Relaxed point defects in TlGaK2Te4 (I-42m)

Each is one defect in a periodic cell, named by the atoms that it adds and removes. Nearby atoms may have rearranged, and its site needn't be the most stable one. Unless it was free, the lattice is the bulk crystal's, which may come from another functional.

Tl in place of one Te atom (Ga6K12Te23Tl7, charge -1), loosely relaxed in r2SCAN+rVV10:
48
Lattice="-8.5499 -8.5499 0 -8.5499 8.5499 0 -4.275 4.275 -10.8481" pbc="T T T"
Ga -17.02 0.058 -10.836
Te -10.186 1.555 -9.557
Te -18.579 1.619 -9.258
Te -15.636 6.955 -9.3
Te -15.545 -1.433 -9.104
Te -5.691 2.774 -9.01
Te -14.234 2.818 -8.926
Te -11.276 5.771 -8.924
Tl -11.731 -3.742 -7.883
K -12.668 0.106 -7.296
Tl -8.38 0.393 -7.284
K -8.616 4.176 -7.334
Ga -12.746 4.275 -7.27
K -12.794 8.487 -7.338
Tl -17.091 0.168 -7.243
K -16.922 4.259 -7.223
Ga -5.333 3.124 -6.459
Te -5.759 5.713 -5.814
Te -14.277 5.809 -5.719
Te -11.31 2.819 -5.545
Te -10.028 -1.531 -5.394
Te -2.859 2.663 -5.435
Te -9.98 7.065 -5.372
Te -15.541 1.494 -5.231
Te -6.855 1.697 -4.82
K -8.526 -4.215 -3.657
Ga -8.614 -0.188 -3.651
K -12.811 -0.08 -3.672
Tl -12.832 -4.046 -3.556
K -4.239 -0.178 -3.625
Tl -12.854 4.381 -3.633
K -8.56 4.432 -3.615
Ga -8.543 8.528 -3.624
Te -1.603 1.553 -2.263
Te -10.049 1.512 -2.155
Te -15.611 -1.458 -1.978
Te -7.057 -1.489 -1.905
Te -14.315 2.773 -1.72
Te -11.241 -2.702 -1.574
Te -5.697 2.863 -1.609
Te -11.308 5.739 -1.624
Tl -8.202 -7.847 -0.093
K -8.608 -4.293 -0.119
K -12.781 0.034 -0.128
K -4.138 0.071 -0.06
Tl -8.604 0.155 -0.072
Ga -12.823 4.232 0.001
K -8.549 4.277 -0.041

Tl in place of one Te atom (Ga6K12Te23Tl7, charge +2, atomic moments summing to 0.6 μB), loosely relaxed in r2SCAN+rVV10:
48
Lattice="-8.5499 -8.5499 0 -8.5499 8.5499 0 -4.275 4.275 -10.8481" pbc="T T T"
Te -10.07 1.484 -9.356
Te -18.544 1.599 -9.285
Te -15.555 -1.433 -9.159
Te -15.639 7.057 -9.156
Te -5.688 2.802 -8.982
Te -14.232 2.817 -8.943
Te -11.264 5.782 -8.906
Tl -11.78 -3.646 -7.943
Tl -17.119 0.1 -7.25
Tl -8.612 0.093 -7.335
Ga -12.739 4.27 -7.266
K -8.631 4.267 -7.327
K -12.722 8.477 -7.326
K -12.794 0.134 -7.242
K -16.921 4.169 -7.2
Ga -5.29 3.185 -6.446
Te -5.758 5.713 -5.751
Te -14.28 5.796 -5.72
Te -2.864 2.702 -5.461
Te -11.31 2.822 -5.527
Te -9.962 -1.465 -5.31
Te -15.538 1.467 -5.274
Te -7.076 1.506 -5.326
Te -9.986 7.056 -5.32
K -4.326 -0.115 -3.674
Ga -17.055 -0.014 -3.659
K -8.402 -4.23 -3.637
K -12.796 0.028 -3.629
Tl -12.858 4.377 -3.647
K -8.5 4.376 -3.639
Tl -12.793 -4.054 -3.547
Ga -8.579 -0.11 -3.51
Te -1.601 1.559 -2.294
Te -9.999 1.575 -2.108
Te -15.578 -1.426 -1.942
Te -7.029 -1.449 -1.883
Te -14.286 2.776 -1.667
Te -5.681 2.893 -1.653
Te -11.3 5.755 -1.654
Te -11.22 -2.698 -1.629
Tl -8.475 -8.089 -0.166
K -8.567 -4.249 -0.091
K -12.701 0.051 -0.076
K -4.182 0.079 -0.066
Ga -12.781 4.252 -0.058
Ga -12.724 -4.205 -0.009
Tl -8.579 0.171 -0.014
K -8.508 4.31 -0.036

One K vacancy (Ga16K31Te64Tl16, charge -1), relaxed in r2SCAN+rVV10:
127
Lattice="-17.0999 0 0 0 -17.0999 0 -8.5499 -8.5499 14.4642" pbc="T T T"
K -12.815 -17.1 0.01
Tl -8.544 -17.098 0.001
Tl -17.094 -17.041 0.003
Ga -12.827 -12.825 0
K -8.551 -12.822 0.002
Tl -17.094 -8.592 0
K -4.29 -8.542 0.008
K -17.1 -4.267 0.004
Ga -12.819 -4.274 0.004
K -8.551 -4.272 -0.001
Ga -4.283 -4.275 0.002
Te -2.781 -14.317 1.6
Te -14.311 -11.327 1.613
Te -11.332 -5.758 1.646
Te -2.801 -5.752 1.647
Te -11.335 -14.297 1.65
Te -5.769 -11.352 1.658
Te -14.297 -2.795 1.658
Te -5.767 -2.793 1.655
Te -15.558 -15.664 1.981
Te -7.07 -15.619 1.985
Te -10.035 -10.02 1.977
Te -1.544 -9.974 1.967
Te -7.082 -7.056 1.986
Te -15.633 -7.048 1.974
Te -10.024 -1.489 1.979
Te -1.472 -1.49 1.965
K -17.102 -12.816 3.231
Ga -17.059 -17.134 3.601
K -12.803 -17.116 3.634
Ga -8.544 -17.108 3.629
K -4.257 -17.094 3.612
Tl -4.255 -12.878 3.59
Tl -12.837 -12.774 3.596
K -8.554 -12.821 3.62
Ga -17.144 -8.521 3.599
K -12.844 -8.547 3.609
Ga -8.559 -8.546 3.633
K -4.298 -8.529 3.63
K -17.108 -4.27 3.621
Tl -12.817 -4.282 3.634
Tl -4.277 -4.275 3.634
K -8.554 -4.273 3.658
Te -18.55 -15.608 5.216
Te -15.646 -10.041 5.205
Te -15.604 -18.608 5.278
Te -7.059 -18.59 5.267
Te -10.029 -15.623 5.276
Te -7.065 -10.028 5.269
Te -10.043 -7.063 5.276
Te -18.597 -7.043 5.285
Te -19.896 -19.881 5.606
Te -11.332 -19.909 5.62
Te -14.3 -14.311 5.557
Te -5.766 -14.311 5.591
Te -19.905 -11.33 5.552
Te -11.335 -11.331 5.599
Te -14.313 -5.766 5.602
Te -5.779 -5.738 5.618
K -17.1 -12.817 7.113
K -17.1 -21.37 7.239
K -21.372 -17.089 7.231
Tl -17.101 -17.082 7.215
K -12.817 -17.104 7.241
Ga -12.824 -12.841 7.212
K -8.548 -12.818 7.233
Ga -4.271 -12.807 7.207
Tl -17.087 -8.565 7.215
K -12.83 -8.556 7.233
Tl -8.538 -8.535 7.249
K -4.283 -8.538 7.239
Ga -21.378 -21.361 7.258
Tl -8.551 -17.118 7.252
Ga -12.825 -4.297 7.259
K -8.55 -21.371 7.354
Te -19.874 -14.289 8.846
Te -14.308 -19.886 8.881
Te -5.745 -19.891 8.924
Te -11.341 -14.312 8.867
Te -14.316 -11.361 8.861
Te -5.751 -11.333 8.872
Te -19.884 -5.764 8.872
Te -11.352 -5.762 8.917
Te -18.58 -18.569 9.194
Te -15.606 -15.608 9.193
Te -7.051 -15.588 9.186
Te -18.59 -10.03 9.196
Te -10.041 -10.046 9.191
Te -15.618 -7.068 9.199
Te -9.997 -18.588 9.26
Te -7.099 -7.053 9.254
K -17.104 -21.371 10.848
K -21.352 -17.08 10.838
Ga -17.087 -17.091 10.836
Tl -21.36 -12.823 10.84
K -17.102 -12.822 10.814
Tl -12.823 -12.828 10.844
K -8.55 -12.818 10.848
Ga -17.101 -8.554 10.839
K -12.847 -8.564 10.842
Tl -21.385 -21.434 10.882
Tl -12.804 -21.324 10.882
K -12.805 -17.097 10.86
Ga -8.5 -17.065 10.869
Ga -8.584 -8.573 10.874
K -21.393 -8.544 10.862
K -8.548 -21.37 11.238
Te -18.58 -24.17 12.489
Te -10.092 -24.212 12.5
Te -15.611 -18.577 12.48
Te -24.103 -18.53 12.493
Te -18.572 -15.604 12.483
Te -10.017 -15.598 12.498
Te -24.176 -10.042 12.502
Te -15.623 -10.044 12.483
Te -14.321 -22.848 12.811
Te -19.882 -19.896 12.817
Te -22.848 -14.297 12.817
Te -14.319 -14.306 12.82
Te -19.885 -11.337 12.826
Te -11.351 -11.342 12.826
Te -22.87 -22.873 12.863
Te -11.336 -19.872 12.863
Ga -12.825 -21.375 14.463
K -21.365 -17.09 14.462
Tl -17.095 -17.101 14.46
K -12.843 -8.55 14.462

K in place of one Tl atom (Ga16K33Te64Tl15, charge -2), relaxed in r2SCAN+rVV10:
128
Lattice="-17.0999 0 0 0 -17.0999 0 -8.5499 -8.5499 14.4642" pbc="T T T"
Ga -12.837 -12.835 0.011
Ga -4.275 -4.273 0.005
Te -11.335 -14.31 1.639
Te -2.787 -14.32 1.614
Te -14.313 -11.339 1.648
Te -5.762 -11.348 1.633
Te -2.798 -5.771 1.636
Te -11.36 -5.747 1.619
Te -14.337 -2.767 1.604
Te -5.77 -2.795 1.643
Te -7.072 -15.616 1.969
Te -10.046 -10.031 1.959
Te -1.485 -10.034 1.964
Te -15.621 -7.06 1.969
Te -7.072 -7.06 1.965
Te -10.046 -1.479 1.966
Te -15.489 -15.496 2.264
Te -1.615 -1.616 2.253
Ga -17.095 -17.118 3.551
K -12.826 -17.115 3.64
Ga -8.557 -17.098 3.609
K -4.286 -17.089 3.638
K -17.122 -12.825 3.641
Tl -12.833 -12.842 3.636
K -8.564 -12.815 3.609
Tl -4.26 -12.846 3.598
Ga -17.101 -8.551 3.607
K -12.824 -8.549 3.608
Ga -8.559 -8.548 3.606
K -4.287 -8.548 3.606
K -17.097 -4.282 3.636
K -8.562 -4.279 3.605
Tl -4.27 -4.275 3.631
Tl -12.864 -4.24 3.585
Te -7.078 -18.595 5.246
Te -15.611 -10.031 5.248
Te -7.074 -10.033 5.234
Te -10.042 -7.065 5.245
Te -15.6 -18.613 5.293
Te -18.597 -15.62 5.285
Te -10.036 -15.608 5.258
Te -18.596 -7.074 5.256
Te -14.325 -5.757 5.55
Te -19.921 -19.912 5.63
Te -11.347 -19.883 5.554
Te -14.301 -14.292 5.632
Te -5.771 -14.328 5.554
Te -19.879 -11.335 5.554
Te -11.339 -11.326 5.604
Te -5.781 -5.772 5.602
Tl -17.096 -17.107 7.2
K -12.833 -17.104 7.225
Tl -8.553 -17.106 7.223
K -4.273 -17.096 7.224
K -17.114 -12.835 7.224
Ga -12.823 -12.819 7.247
K -8.561 -12.818 7.222
Ga -4.263 -12.844 7.196
Tl -17.098 -8.553 7.224
K -12.828 -8.553 7.226
Tl -8.554 -8.552 7.241
K -4.287 -8.548 7.221
K -17.109 -4.273 7.222
Ga -12.842 -4.267 7.204
K -8.557 -4.281 7.226
Ga -4.292 -4.287 7.25
Te -14.334 -19.874 8.843
Te -19.881 -14.324 8.847
Te -5.739 -11.369 8.811
Te -11.364 -5.747 8.819
Te -5.78 -19.891 8.901
Te -11.332 -14.313 8.89
Te -14.32 -11.334 8.899
Te -19.896 -5.779 8.89
Te -18.586 -18.582 9.2
Te -10.044 -18.579 9.197
Te -15.616 -15.612 9.196
Te -7.064 -15.622 9.192
Te -18.582 -10.038 9.193
Te -10.054 -10.046 9.152
Te -15.623 -7.056 9.195
Te -7.06 -7.055 9.154
K -17.111 -21.368 10.836
Tl -12.824 -21.381 10.812
K -8.54 -21.369 10.812
K -21.373 -17.101 10.838
Ga -17.097 -17.097 10.827
K -12.835 -17.099 10.839
Ga -8.548 -17.102 10.842
Tl -21.385 -12.819 10.814
K -17.107 -12.83 10.839
K -8.57 -12.826 10.807
K -12.839 -8.569 10.809
K -21.38 -8.538 10.808
Ga -17.1 -8.549 10.84
Tl -21.407 -21.413 10.861
Tl -12.795 -12.801 10.858
Ga -8.557 -8.554 10.887
Te -10.17 -24.036 12.173
Te -24.045 -10.161 12.184
Te -18.593 -24.169 12.482
Te -24.168 -18.594 12.477
Te -15.617 -18.584 12.475
Te -18.586 -15.616 12.479
Te -10.035 -15.615 12.483
Te -15.615 -10.035 12.477
Te -22.882 -22.877 12.847
Te -14.321 -22.857 12.808
Te -19.911 -19.9 12.824
Te -11.35 -19.888 12.814
Te -22.859 -14.318 12.802
Te -14.309 -14.3 12.818
Te -19.888 -11.342 12.803
Te -11.332 -11.325 12.846
Ga -12.827 -21.384 14.446
Ga -21.391 -12.814 14.439
K -8.56 -25.637 14.451
K -8.56 -21.461 14.461
K -17.109 -21.371 14.454
K -21.381 -17.099 14.456
Tl -17.101 -17.101 14.454
K -12.831 -17.1 14.457
Tl -8.546 -17.102 14.454
K -17.11 -12.824 14.456
K -8.559 -12.743 14.453
Tl -17.103 -8.554 14.455
K -21.459 -8.546 14.456
K -12.747 -8.544 14.457
